Relaxed point defects in Cd2Ge2As3P (C2)

Each is one defect in a periodic cell, named by the atoms that it adds and removes. Nearby atoms may have rearranged, and its site needn't be the most stable one. Unless it was free, the lattice is the bulk crystal's, which may come from another functional.

Cd in place of one P atom (As18Cd13Ge12P5, charge +3), relaxed in r2SCAN+rVV10:
48
Lattice="-3.5676 8.8811 -5.2092 3.5676 8.8811 5.2092 5.4028 0 -10.4432" pbc="T T T"
As 3.003 10.384 -11.941
Cd 0.979 8.848 -11.192
As 5.32 13.548 -10.424
Cd 3.471 6.212 -10.069
Cd 3.501 11.746 -9.777
As 1.497 7.426 -8.973
Ge 6.187 3.002 -8.586
Ge 5.935 8.967 -8.496
Ge 5.925 14.843 -8.457
Cd 4.022 4.355 -7.865
P 4.045 10.185 -7.857
P 4.045 16.091 -7.859
Ge 2.162 14.846 -7.264
Ge 2.155 8.964 -7.224
Ge 1.88 2.989 -7.117
As 6.605 7.441 -6.742
As 0.271 10.415 -6.704
As 6.566 13.304 -6.658
Cd -1.674 8.826 -5.949
Cd 4.578 11.745 -5.931
Cd 4.631 6.21 -5.669
As 2.658 1.689 -5.255
As 2.76 13.548 -5.296
As 2.555 7.656 -5.221
Cd 0.972 11.773 -4.6
Cd 0.749 5.862 -4.511
Cd 7.113 8.86 -4.517
As 5.084 4.427 -3.852
As -1.204 7.444 -3.784
As 5.076 10.381 -3.771
As -0.988 13.378 -3.845
Ge 3.18 3.018 -3.293
Ge 3.172 14.837 -3.288
Ge 3.182 8.932 -3.247
P 1.341 4.286 -2.635
P 1.341 10.228 -2.638
P 1.348 16.129 -2.635
Ge -0.497 3.016 -1.978
Ge -0.503 8.939 -2.026
Ge -0.481 14.841 -1.989
As 3.888 7.443 -1.486
As 3.665 13.381 -1.42
Cd 1.941 5.856 -0.756
Cd 1.704 11.773 -0.674
As 0.137 7.662 -0.058
As 0.029 1.695 -0.012
Cd 4.357 8.822 0.682
As 2.416 10.418 1.428

Cd in place of one P atom (As18Cd13Ge12P5, charge -1), relaxed in r2SCAN+rVV10:
48
Lattice="-3.5676 8.8811 -5.2092 3.5676 8.8811 5.2092 5.4028 0 -10.4432" pbc="T T T"
As 3.129 10.315 -11.877
As 3.148 4.602 -11.619
Cd 0.924 9.005 -11.249
As 5.27 13.558 -10.307
Cd 3.363 11.795 -9.699
Cd 3.565 6.299 -9.406
As 1.363 7.618 -9.037
Ge 5.994 9.011 -8.489
Ge 6.185 2.983 -8.444
Ge 5.942 14.858 -8.339
Cd 4.052 4.141 -7.835
P 4.053 10.181 -7.837
P 4.052 16.13 -7.836
Ge 2.161 14.857 -7.336
Ge 1.92 2.983 -7.227
Ge 2.113 9.01 -7.187
As 0.318 10.539 -6.685
As 6.747 7.623 -6.637
Cd 4.543 6.307 -6.277
Cd -1.578 8.84 -5.999
Cd 4.739 11.795 -5.973
As 2.832 13.557 -5.367
As 2.529 1.683 -5.243
As 2.513 7.589 -5.249
Cd 0.68 5.781 -4.576
Cd 1.06 11.833 -4.517
Cd 7.183 9.007 -4.421
As 4.956 4.604 -4.058
As -1.2 7.423 -3.773
As 4.976 10.316 -3.796
As -0.926 13.319 -3.709
Ge 3.183 3.067 -3.353
Ge 3.153 8.851 -3.282
Ge 3.2 14.863 -3.332
P 1.351 4.305 -2.616
P 1.35 10.157 -2.615
P 1.353 16.084 -2.615
Ge -0.48 3.067 -1.877
Ge -0.452 8.85 -1.949
Ge -0.497 14.865 -1.899
As 3.904 7.424 -1.458
As 3.627 13.319 -1.522
Cd 2.025 5.78 -0.656
Cd 1.64 11.835 -0.713
As 0.175 1.684 0.014
As 0.191 7.588 0.017
Cd 4.282 8.84 0.77
As 2.386 10.54 1.453

Cd in place of one P atom (As18Cd13Ge12P5, charge -3), relaxed in r2SCAN+rVV10:
48
Lattice="-3.5676 8.8811 -5.2092 3.5676 8.8811 5.2092 5.4028 0 -10.4432" pbc="T T T"
As 3.108 10.359 -11.873
Cd 0.913 8.979 -11.402
As 3.354 4.434 -11.074
As 5.283 13.683 -10.435
Cd 3.456 11.909 -9.749
Cd 3.548 6.564 -9.276
As 1.269 7.724 -9.047
Ge 6.151 2.893 -8.543
Ge 5.985 9.026 -8.493
Cd 3.961 4.075 -8.382
Ge 5.86 14.582 -8.173
P 4.06 10.241 -7.868
P 4.009 16.114 -7.949
Ge 2.131 14.909 -7.328
Ge 1.977 3.052 -7.224
Ge 2.133 9.045 -7.178
As 6.609 7.517 -6.698
As 0.311 10.514 -6.638
Cd 4.436 5.97 -6.42
Cd -1.43 8.591 -6.014
Cd 4.82 11.751 -5.945
As 2.889 13.555 -5.422
As 2.577 1.696 -5.28
As 2.58 7.562 -5.285
Cd 0.656 5.845 -4.561
Cd 7.132 8.988 -4.544
Cd 1.088 11.879 -4.518
As 4.948 4.59 -4.016
As -0.998 13.28 -3.86
As -1.309 7.318 -3.683
As 4.954 10.305 -3.738
Ge 3.201 14.842 -3.363
Ge 3.198 3.028 -3.332
Ge 3.137 8.831 -3.291
P 1.308 4.225 -2.667
P 1.316 16.066 -2.74
P 1.339 10.17 -2.632
Ge -0.57 14.843 -2.058
Ge -0.498 8.878 -2.025
Ge -0.427 2.973 -1.71
As 3.631 13.334 -1.507
As 3.814 7.409 -1.436
Cd 1.897 5.758 -0.748
Cd 1.589 11.852 -0.699
As 0.336 1.43 -0.017
As 0.167 7.66 -0.036
Cd 4.268 8.924 0.718
As 2.365 10.588 1.519

Cd in place of one As atom (As17Cd13Ge12P6, charge +1), loosely relaxed in r2SCAN+rVV10:
48
Lattice="-3.5676 8.8811 -5.2092 3.5676 8.8811 5.2092 5.4028 0 -10.4432" pbc="T T T"
As 3.083 4.491 -11.922
As 3.104 10.466 -11.615
Cd 1.051 8.944 -11.091
Cd 5.351 1.757 -10.437
As 5.378 7.599 -10.433
As 5.375 13.617 -10.435
Cd 3.517 5.863 -9.704
Cd 3.555 11.941 -9.52
As 1.536 7.474 -8.981
Ge 5.882 9.009 -8.52
Ge 5.909 14.903 -8.454
Ge 5.919 2.936 -8.231
P 4.074 4.308 -7.758
P 4.032 10.202 -7.744
P 4.051 16.111 -7.698
Ge 2.129 8.979 -7.165
Ge 2.176 3.111 -7.138
Ge 2.116 14.898 -7.145
As 6.648 7.599 -6.684
As 0.256 10.518 -6.653
As 0.29 4.57 -6.645
Cd -1.508 8.699 -6.064
Cd 4.611 11.921 -5.963
Cd 4.626 6.018 -5.947
As 2.676 1.73 -5.215
As 2.678 7.641 -5.214
As 2.675 13.541 -5.211
Cd 0.732 6.016 -4.479
Cd 0.739 11.917 -4.466
Cd 6.854 8.694 -4.344
As 5.064 4.57 -3.782
As 5.093 10.522 -3.775
As -1.291 7.591 -3.737
Ge 3.181 3.108 -3.291
Ge 3.224 8.978 -3.262
Ge 3.236 14.901 -3.279
P 1.285 4.305 -2.667
P 1.32 10.2 -2.684
P 1.303 16.117 -2.72
Ge -0.567 2.944 -2.204
Ge -0.557 14.905 -1.973
Ge -0.527 9.005 -1.905
As 3.819 7.474 -1.445
Cd 1.793 11.945 -0.912
Cd 1.837 5.863 -0.723
Cd 4.304 8.943 0.669
As 2.249 10.469 1.183
As 2.268 4.49 1.493

Cd in place of one As atom (As17Cd13Ge12P6, charge +3), relaxed in r2SCAN+rVV10:
48
Lattice="-3.5676 8.8811 -5.2092 3.5676 8.8811 5.2092 5.4028 0 -10.4432" pbc="T T T"
As 3.009 4.477 -11.888
Cd 3.08 10.446 -11.908
Cd 0.819 8.771 -11.066
Cd 3.48 5.955 -9.79
Cd 3.56 12.028 -9.449
As 1.514 7.459 -8.952
Ge 5.766 3.222 -8.582
Ge 5.994 8.953 -8.481
Ge 5.948 14.847 -8.473
P 4.058 10.158 -7.891
P 4.103 16.16 -7.868
P 3.936 4.391 -7.829
Ge 2.131 3.054 -7.231
Ge 2.182 8.966 -7.175
Ge 2.199 14.931 -7.183
As 0.275 4.494 -6.658
As 0.303 10.429 -6.671
As 6.572 7.494 -6.646
Cd 4.554 5.978 -5.975
Cd -1.708 8.903 -5.952
Cd 4.565 11.825 -5.981
As 2.742 1.77 -5.251
As 2.691 7.669 -5.187
As 2.695 13.548 -5.24
Cd 0.836 5.927 -4.546
Cd 7.115 8.912 -4.526
Cd 0.826 11.822 -4.513
As 5.038 4.6 -3.801
As -1.188 7.466 -3.791
As 5.103 10.436 -3.821
Ge 3.246 3.056 -3.249
Ge 3.281 8.969 -3.233
Ge 3.194 14.852 -3.249
P 1.343 4.291 -2.664
P 1.336 10.163 -2.635
P 1.341 16.117 -2.601
Ge -0.528 3.055 -2.022
Ge -0.557 14.906 -1.965
Ge -0.335 8.729 -1.927
As 3.903 7.499 -1.418
Cd 2.006 5.81 -0.779
Cd 1.878 11.799 -0.772
As -0.01 1.754 -0.021
As 0.017 13.533 -0.044
As 0.109 7.502 0.076
Cd 4.434 8.894 0.736
As 2.416 10.435 1.397
As 2.375 4.487 1.476

Cd in place of one As atom (As17Cd13Ge12P6, charge -1), relaxed in r2SCAN+rVV10:
48
Lattice="-3.5676 8.8811 -5.2092 3.5676 8.8811 5.2092 5.4028 0 -10.4432" pbc="T T T"
As 3.033 4.518 -11.914
As 3.102 10.507 -11.769
Cd 1.071 8.969 -11.131
As 5.401 13.679 -10.444
Cd 3.54 5.902 -9.729
Cd 3.616 11.906 -9.629
As 1.532 7.476 -9.001
Ge 5.901 9.011 -8.497
Ge 5.928 3.041 -8.406
Ge 5.904 14.939 -8.416
P 4.07 4.34 -7.78
P 4.027 10.22 -7.777
P 4.018 16.152 -7.742
Ge 2.219 3.068 -7.214
Ge 2.116 8.991 -7.182
Ge 2.164 14.876 -7.152
As 6.507 7.403 -6.784
As 0.149 10.387 -6.636
Cd 4.53 5.92 -5.866
Cd -1.731 8.61 -5.859
Cd 4.64 11.85 -5.913
As 2.7 1.754 -5.223
As 2.699 7.681 -5.223
As 2.698 13.503 -5.224
Cd 0.871 5.917 -4.577
Cd 7.13 8.608 -4.589
Cd 0.76 11.847 -4.533
As 5.252 10.389 -3.811
As 5.1 4.487 -3.742
As -1.107 7.404 -3.665
Ge 3.285 8.992 -3.265
Ge 3.236 14.874 -3.297
Ge 3.182 3.067 -3.231
P 1.332 4.339 -2.664
P 1.376 10.221 -2.667
P 1.382 16.149 -2.703
Ge -0.529 3.041 -2.041
Ge -0.5 9.012 -1.952
Ge -0.505 14.936 -2.03
As 3.869 13.369 -1.495
As 3.869 7.478 -1.446
Cd 1.786 11.909 -0.816
Cd 1.862 5.905 -0.716
Cd -0.003 1.623 -0.002
As -0.002 7.66 -0.002
Cd 4.331 8.968 0.687
As 2.3 10.506 1.321
As 2.368 4.516 1.466

Cd in place of one As atom (As17Cd13Ge12P6, charge -3), relaxed in r2SCAN+rVV10:
48
Lattice="-3.5676 8.8811 -5.2092 3.5676 8.8811 5.2092 5.4028 0 -10.4432" pbc="T T T"
As 3.092 4.546 -11.963
As 2.886 10.501 -11.723
Cd 0.843 8.974 -11.107
As 5.336 7.697 -10.456
As 5.38 13.662 -10.442
Cd 4.9 1.873 -10.211
Cd 3.543 5.885 -9.711
Cd 3.611 11.861 -9.637
As 1.512 7.466 -9.028
As 1.546 13.349 -8.938
Ge 5.891 9.037 -8.496
Ge 5.917 14.957 -8.425
Ge 5.891 3.17 -8.307
P 4.022 10.235 -7.728
P 3.991 16.098 -7.73
P 4.127 4.543 -7.61
Ge 2.359 3.087 -7.328
Ge 2.096 8.972 -7.169
Ge 2.147 14.814 -7.1
As 6.453 7.265 -6.922
As 0.086 10.328 -6.689
Cd 4.724 11.887 -5.865
Cd -2.162 8.941 -5.784
Cd 4.377 6.114 -5.635
As 2.536 1.806 -5.232
As 2.581 7.856 -5.065
As 2.696 13.454 -5.15
Cd 7.401 8.302 -4.778
Cd 0.801 5.932 -4.593
Cd 0.762 11.691 -4.541
As 5.841 10.431 -4.006
As -1.193 7.507 -3.773
As -1.161 13.328 -3.788
Ge 3.174 3.068 -3.239
Ge 3.412 9.35 -3.2
Ge 3.224 14.878 -3.237
P 1.341 4.371 -2.653
P 1.225 10.155 -2.579
P 1.391 16.18 -2.582
Ge -0.476 14.877 -2.081
Ge -0.48 3.022 -2.034
Ge -0.682 9.053 -1.951
As 3.875 7.469 -1.546
As 3.91 13.3 -1.529
Cd 1.756 11.886 -0.833
Cd 1.857 5.967 -0.695
Cd 4.285 8.814 0.665
As 2.336 10.487 1.322

Cd in place of one As atom (As17Cd13Ge12P6, charge +2, atomic moments summing to 0.6 μB), relaxed in r2SCAN+rVV10:
48
Lattice="-3.5676 8.8811 -5.2092 3.5676 8.8811 5.2092 5.4028 0 -10.4432" pbc="T T T"
Cd 3.07 10.44 -11.892
Cd 0.79 8.777 -11.072
Cd 3.49 5.995 -9.835
Cd 3.569 12.024 -9.434
As 1.505 7.464 -8.974
Ge 5.746 3.187 -8.488
Ge 6.001 8.932 -8.475
Ge 5.965 14.857 -8.48
P 3.903 4.424 -7.89
P 4.066 10.142 -7.889
P 4.107 16.16 -7.879
Ge 2.122 3.081 -7.252
Ge 2.166 8.97 -7.192
Ge 2.203 14.929 -7.208
As 0.305 10.437 -6.67
As 6.565 13.355 -6.686
As 6.587 7.481 -6.637
Cd 4.546 5.971 -6.007
Cd 4.559 11.817 -5.975
Cd -1.69 8.886 -5.92
As 2.724 1.791 -5.266
As 2.675 13.543 -5.257
As 2.69 7.66 -5.216
Cd 0.825 5.933 -4.547
Cd 7.146 8.934 -4.539
Cd 0.815 11.804 -4.483
As 5.037 4.589 -3.823
As 5.103 10.421 -3.819
As -1.168 7.476 -3.749
As -1.198 13.333 -3.713
Ge 3.235 3.061 -3.252
Ge 3.191 14.855 -3.274
Ge 3.262 8.961 -3.249
P 1.34 4.297 -2.665
P 1.35 10.152 -2.609
P 1.349 16.131 -2.607
Ge -0.522 3.049 -1.997
Ge -0.546 14.901 -1.989
Ge -0.373 8.774 -1.853
As 3.829 13.388 -1.461
As 3.908 7.486 -1.435
Cd 1.872 11.804 -0.761
Cd 2.044 5.776 -0.749
As 0.028 1.774 -0.001
As 0.014 13.545 -0.046
As 0.173 7.475 0.079
Cd 4.422 8.899 0.719
As 2.411 10.44 1.411

Cd in place of one Ge atom (As18Cd13Ge11P6, charge -2), loosely relaxed in r2SCAN+rVV10:
48
Lattice="-3.5676 8.8811 -5.2092 3.5676 8.8811 5.2092 5.4028 0 -10.4432" pbc="T T T"
As 3.075 4.509 -11.925
As 3.088 10.334 -11.791
Cd 1.04 8.899 -11.159
As 5.3 13.618 -10.465
Cd 3.45 5.939 -9.715
Cd 3.531 11.761 -9.686
As 1.48 7.522 -8.969
Ge 5.928 8.913 -8.48
Ge 5.927 14.89 -8.496
Cd 5.88 3.074 -8.441
P 4.066 16.166 -7.858
P 3.852 4.373 -7.791
P 4.097 10.183 -7.767
Ge 2.183 8.987 -7.164
Ge 2.219 14.897 -7.212
Ge 2.07 3.132 -7.146
As 6.561 7.41 -6.699
As 0.357 10.483 -6.622
Cd 4.513 5.914 -5.943
Cd -1.662 8.94 -5.92
Cd 4.7 11.831 -5.908
As 2.704 1.746 -5.236
As 2.681 7.651 -5.189
As 2.829 13.593 -5.24
Cd 7.102 8.891 -4.597
Cd 0.795 5.914 -4.499
Cd 0.923 11.92 -4.476
As 5.118 4.497 -3.793
As -1.183 7.476 -3.768
As -1.04 13.427 -3.754
As 5.102 10.431 -3.724
Ge 3.238 3.051 -3.249
Ge 3.226 8.981 -3.23
Ge 3.225 14.913 -3.228
P 1.351 4.272 -2.625
P 1.31 10.155 -2.635
P 1.404 16.212 -2.603
Ge -0.522 2.967 -2.058
Ge -0.471 14.948 -2.044
Ge -0.529 8.885 -1.892
As 3.909 7.459 -1.462
As 3.711 13.378 -1.409
Cd 1.675 11.844 -0.771
Cd 1.985 5.845 -0.696
As -0.023 1.682 -0.126
As 0.055 7.521 0.023
Cd 4.396 8.911 0.689
As 2.329 10.413 1.324

Ge in place of one Cd atom (As18Cd11Ge13P6, charge +2), relaxed in r2SCAN+rVV10:
48
Lattice="-3.5676 8.8811 -5.2092 3.5676 8.8811 5.2092 5.4028 0 -10.4432" pbc="T T T"
As 3.039 4.492 -11.878
As 2.935 10.367 -11.82
Ge 1.034 8.918 -11.113
As 5.376 13.61 -10.388
Cd 3.566 5.917 -9.757
Cd 3.53 11.86 -9.679
As 1.53 7.511 -9.098
Ge 5.845 3.022 -8.483
Ge 5.973 8.96 -8.474
Ge 5.959 14.932 -8.407
P 4.097 10.21 -7.851
P 4.019 4.299 -7.829
P 4.073 16.265 -7.715
Ge 2.174 3.01 -7.27
Ge 2.205 9.014 -7.229
Ge 2.144 14.953 -7.149
As 0.365 4.538 -6.685
As 6.594 7.47 -6.659
As 0.334 10.422 -6.667
Cd 4.565 5.958 -5.961
Cd 4.584 11.856 -5.972
Cd -1.676 8.882 -5.943
As 2.755 1.628 -5.266
As 2.659 7.641 -5.257
As 2.679 13.545 -5.253
Cd 0.823 5.911 -4.488
Cd 7.069 8.909 -4.514
Cd 0.8 11.834 -4.499
As 5.137 4.575 -3.8
As -1.166 7.474 -3.778
As 5.03 10.405 -3.827
Ge 3.325 3.041 -3.25
Ge 3.152 8.972 -3.261
Ge 3.2 14.878 -3.308
P 1.39 4.223 -2.672
P 1.293 10.236 -2.581
P 1.352 16.107 -2.6
Ge -0.504 3.028 -1.997
Ge -0.536 14.879 -1.956
Ge -0.526 8.905 -1.937
As 3.811 7.47 -1.455
Cd 1.899 5.81 -0.727
Cd 1.883 11.914 -0.725
As -0.005 1.7 -0.018
As 0.063 7.595 0.016
Cd 4.363 8.828 0.72
As 2.411 10.441 1.403
As 2.354 4.441 1.502

Ge in place of one As atom (As35Cd24Ge25P12, charge -1), relaxed in r2SCAN+rVV10:
96
Lattice="-0.8662 8.8811 -10.4308 12.538 -5.9207 -0.0247 -7.1352 -5.9207 -10.4184" pbc="T T T"
As 0.655 -1.416 -19.429
As -5.603 1.56 -19.422
Ge 1.319 0.092 -17.635
Ge -4.968 3.05 -17.609
As 5.729 -1.389 -17.086
As -0.555 1.545 -17.089
Cd 3.733 -2.938 -16.408
Cd -2.559 0.01 -16.374
As 1.837 -1.243 -15.658
As -4.43 1.72 -15.639
Cd -0.057 -2.945 -14.936
Cd -6.318 0.014 -14.921
Cd 6.22 0.007 -14.932
Cd -0.062 2.967 -14.936
As 4.224 -4.356 -14.238
As -2.048 -1.404 -14.212
As 4.228 1.56 -14.218
As -2.046 4.52 -14.211
Ge 2.372 -5.826 -13.678
Ge -3.908 -2.868 -13.655
Ge 2.371 0.083 -13.682
Ge -3.901 3.044 -13.664
P 0.491 -4.582 -13.057
P -5.796 -1.627 -13.05
P 6.754 -1.638 -13.045
P 0.488 1.33 -13.045
Ge 4.898 -8.838 -12.373
Ge -1.383 -5.827 -12.405
Ge 4.878 -2.892 -12.413
Ge -1.392 0.08 -12.401
Ge 4.881 3.043 -12.404
Ge -1.395 6.015 -12.402
As 3.039 -7.333 -11.905
As -3.255 -4.386 -11.864
As 3.02 -1.415 -11.873
As -3.259 1.54 -11.861
As 9.276 1.549 -11.883
As 3.018 4.511 -11.872
Cd 1.049 -8.861 -11.155
Cd 7.283 -5.942 -11.169
Cd 1.011 -2.953 -11.163
Cd 7.281 0.011 -11.174
Cd 1.011 2.975 -11.161
Cd -5.296 -5.882 -11.146
Ge 5.395 -10.189 -10.439
As -0.858 -7.169 -10.434
As 5.397 -4.225 -10.437
As -0.876 -1.255 -10.427
As 5.401 1.716 -10.428
As -0.868 4.681 -10.429
Cd 3.506 -5.952 -9.726
Cd -2.795 -2.945 -9.716
Cd 3.51 0.008 -9.718
Cd -2.76 2.973 -9.718
Cd 9.816 2.993 -9.73
Cd 3.516 5.932 -9.714
As 7.773 -7.319 -8.988
As 1.528 -4.374 -9.008
As 7.787 -1.405 -9.011
As 1.519 1.557 -9
Ge 5.927 -8.836 -8.514
Ge -0.339 -5.832 -8.461
Ge 5.935 -2.884 -8.47
Ge -0.335 0.082 -8.459
Ge 5.929 3.055 -8.458
Ge -0.33 6.018 -8.459
P 10.311 1.325 -7.854
P 4.074 -7.553 -7.82
P -2.221 -4.585 -7.831
P 4.054 -1.635 -7.833
P -2.209 1.339 -7.832
P 4.038 4.283 -7.83
Ge 8.456 -5.832 -7.21
Ge 2.173 -2.885 -7.196
Ge 8.448 0.073 -7.196
Ge 2.163 3.041 -7.181
As 6.591 -4.369 -6.656
As 6.585 1.543 -6.663
As 0.304 4.514 -6.653
As 0.318 -1.41 -6.645
Cd 4.583 -5.912 -5.954
Cd 10.843 -2.948 -5.968
Cd -1.694 -2.949 -5.945
Cd 4.579 0.012 -5.949
As 8.968 -7.161 -5.229
As 2.704 -4.213 -5.221
As 8.963 -1.249 -5.22
As 2.695 1.711 -5.208
Cd 7.078 -2.954 -4.496
Cd 0.791 0.015 -4.478
As 11.35 -4.343 -3.813
As 5.088 -1.404 -3.79
Ge 9.517 -5.832 -3.262
Ge 3.228 -2.875 -3.25
P 7.629 -4.592 -2.614
P 1.361 -1.629 -2.603
